Relaxed structures from a DFT study of Hf on Ga's site in InGaAs2 (P-4m2); In and Ga in alternate (001) planes (the real alloy is mostly random)

They can include metastable forms, forms that only their symmetry keeps from distorting, and reference structures, such as a clean host or a free molecule. Many lattices were held, and may come from another functional. Learned potentials proposed many of the starting structures, and made any amorphous part.

A supercell with the defect (108 As, 53 Ga, 1 Hf and 54 In atoms, charge +1), relaxed in r2SCAN:
216
Lattice="12.459 -12.459 0 12.459 12.459 0 0 0 17.7673" pbc="T T T"
In 8.295 -8.297 -0.001
In 8.316 -0.004 -0.001
In 20.756 -0.004 -0.001
In 8.317 4.162 -0.001
As 12.357 -10.376 1.571
As 8.301 -6.224 1.608
As 12.453 -6.214 1.608
As 16.618 -6.214 1.608
As 4.16 -2.088 1.607
As 8.311 -2.077 1.608
As 12.459 -2.067 1.607
As 16.612 -2.067 1.607
As 20.761 -2.077 1.608
As 4.255 2.082 1.571
As 8.349 2.079 1.6
As 12.469 2.079 1.603
As 16.602 2.079 1.603
As 20.722 2.079 1.6
As 8.311 6.235 1.608
As 12.459 6.225 1.606
As 16.612 6.225 1.606
As 12.452 10.371 1.607
Ga 14.535 -6.148 2.941
Ga 14.536 10.293 2.941
Ga 10.372 -6.222 2.961
Ga 6.24 -2.09 2.96
Ga 10.386 -2.076 2.961
Ga 14.535 -2.054 2.955
Ga 18.685 -2.076 2.961
Hf 2.076 2.068 2.954
Ga 6.316 2.074 2.983
Ga 10.409 2.073 2.968
Ga 14.535 2.073 2.961
Ga 18.662 2.073 2.968
Ga 22.755 2.074 2.982
Ga 6.24 6.237 2.961
Ga 10.386 6.222 2.961
Ga 14.535 6.2 2.954
Ga 18.684 6.222 2.961
Ga 10.372 10.369 2.961
As 10.37 -8.301 4.316
As 14.536 -8.22 4.342
As 6.233 -4.16 4.315
As 10.38 -4.151 4.315
As 18.691 -4.151 4.315
As 14.535 -4.114 4.322
As 6.242 -0.009 4.316
As 10.389 -0.002 4.317
As 14.536 0.008 4.319
As 18.682 -0.002 4.317
As 22.829 -0.009 4.315
As 14.535 4.141 4.319
As 6.242 4.158 4.316
As 10.389 4.15 4.317
As 18.682 4.15 4.317
As 10.379 8.299 4.315
As 14.535 8.261 4.322
As 2.077 -0.102 4.35
In 4.16 -4.16 5.922
In 8.306 -4.151 5.927
In 12.453 -4.14 5.924
In 16.618 -4.14 5.924
In 8.32 0 5.932
In 12.462 0.004 5.929
In 16.609 0.004 5.929
In 20.751 0 5.932
In 8.319 4.158 5.933
In 12.462 4.155 5.929
In 16.609 4.154 5.928
In 20.752 4.158 5.932
In 8.306 8.308 5.927
In 12.452 8.299 5.922
In 12.422 -8.292 5.952
In 4.192 -0.008 5.953
In 24.879 -0.008 5.953
In 4.19 4.167 5.952
As 12.46 -10.38 7.537
As 8.303 -6.224 7.535
As 12.456 -6.212 7.539
As 16.615 -6.212 7.539
As 4.157 -2.089 7.539
As 8.308 -2.077 7.535
As 12.46 -2.071 7.536
As 16.611 -2.071 7.536
As 20.763 -2.076 7.535
As 4.152 2.079 7.537
As 8.308 2.079 7.534
As 12.46 2.079 7.535
As 16.612 2.079 7.535
As 20.763 2.079 7.533
As 8.308 6.235 7.535
As 12.459 6.23 7.535
As 16.611 6.23 7.535
As 12.455 10.37 7.539
Ga 10.376 -6.229 8.891
Ga 14.535 -6.232 8.89
Ga 6.237 -2.082 8.89
Ga 10.384 -2.078 8.888
Ga 14.536 -2.079 8.887
Ga 18.687 -2.078 8.888
Ga 2.077 2.074 8.895
Ga 6.237 2.074 8.889
Ga 10.386 2.074 8.887
Ga 14.536 2.074 8.887
Ga 18.686 2.073 8.887
Ga 22.834 2.074 8.889
Ga 6.236 6.23 8.891
Ga 10.384 6.225 8.888
Ga 14.535 6.226 8.887
Ga 18.686 6.225 8.888
Ga 10.375 10.377 8.89
Ga 14.535 10.38 8.889
As 10.382 -8.308 10.237
As 14.535 -8.308 10.24
As 6.228 -4.157 10.24
As 10.382 -4.153 10.241
As 14.535 -4.155 10.239
As 18.689 -4.153 10.241
As 2.076 -0.003 10.239
As 6.23 -0.003 10.237
As 10.383 -0.002 10.239
As 14.536 -0.002 10.238
As 18.688 -0.002 10.239
As 22.841 -0.003 10.236
As 6.23 4.151 10.237
As 10.383 4.15 10.238
As 14.535 4.151 10.237
As 18.688 4.15 10.238
As 10.384 8.302 10.24
As 14.535 8.304 10.237
In 8.305 -8.305 11.844
In 12.457 -8.302 11.845
In 16.614 -8.302 11.845
In 4.151 -4.152 11.846
In 8.305 -4.152 11.844
In 12.459 -4.149 11.845
In 16.612 -4.149 11.846
In -0.002 0 11.845
In 4.155 0 11.845
In 8.307 0.002 11.845
In 12.46 0.003 11.845
In 16.611 0.003 11.845
In 20.764 0.002 11.844
In 8.307 4.154 11.844
In 12.46 4.154 11.845
In 16.611 4.154 11.845
In 8.307 8.307 11.844
In 12.46 8.307 11.846
As 8.304 -6.228 13.45
As 8.308 -2.075 13.45
As 20.763 -2.075 13.45
As 8.308 6.231 13.45
As 12.459 -10.38 13.451
As 12.458 -6.226 13.453
As 16.612 -6.226 13.453
As 4.153 -2.074 13.454
As 12.459 -2.073 13.453
As 16.612 -2.073 13.453
As 4.153 2.079 13.451
As 8.305 2.079 13.453
As 12.459 2.08 13.453
As 16.612 2.079 13.453
As 20.766 2.079 13.453
As 12.46 6.232 13.452
As 16.611 6.232 13.452
As 12.458 10.385 13.454
Ga 10.383 -10.386 14.8
Ga 10.379 -6.224 14.798
Ga 14.535 -6.224 14.8
Ga 6.233 -2.087 14.798
Ga 10.383 -2.078 14.801
Ga 14.535 -2.077 14.802
Ga 18.688 -2.078 14.801
Ga 2.077 2.073 14.795
Ga 6.229 2.073 14.8
Ga 10.383 2.074 14.802
Ga 14.536 2.073 14.802
Ga 18.688 2.073 14.802
Ga 6.233 6.235 14.798
Ga 10.384 6.225 14.801
Ga 14.535 6.223 14.802
Ga 18.687 6.224 14.801
Ga 10.378 10.372 14.798
Ga 14.535 10.372 14.801
As 6.246 -0.007 16.15
As 10.366 -8.303 16.15
As 14.536 -8.309 16.152
As 6.232 -4.158 16.155
As 10.381 -4.153 16.155
As 14.535 -4.152 16.157
As 18.69 -4.153 16.155
As 2.077 -0.001 16.154
As 10.384 -0.001 16.154
As 14.536 -0.001 16.155
As 18.687 -0.001 16.155
As 22.826 -0.007 16.15
As 6.246 4.156 16.151
As 10.384 4.151 16.154
As 14.535 4.151 16.155
As 18.686 4.151 16.155
As 10.38 8.301 16.156
As 14.535 8.301 16.157
In 12.447 -8.263 17.734
In 16.624 -8.263 17.735
In 4.166 -0.036 17.737
In 12.447 12.423 17.737
In 8.306 -4.151 17.762
In 12.457 -4.137 17.759
In 16.614 -4.137 17.758
In 12.46 0.005 17.76
In 16.611 0.005 17.761
In 12.46 4.153 17.76
In 16.611 4.153 17.76
In 8.306 8.308 17.763
In 12.456 8.294 17.757
In 16.614 8.294 17.757
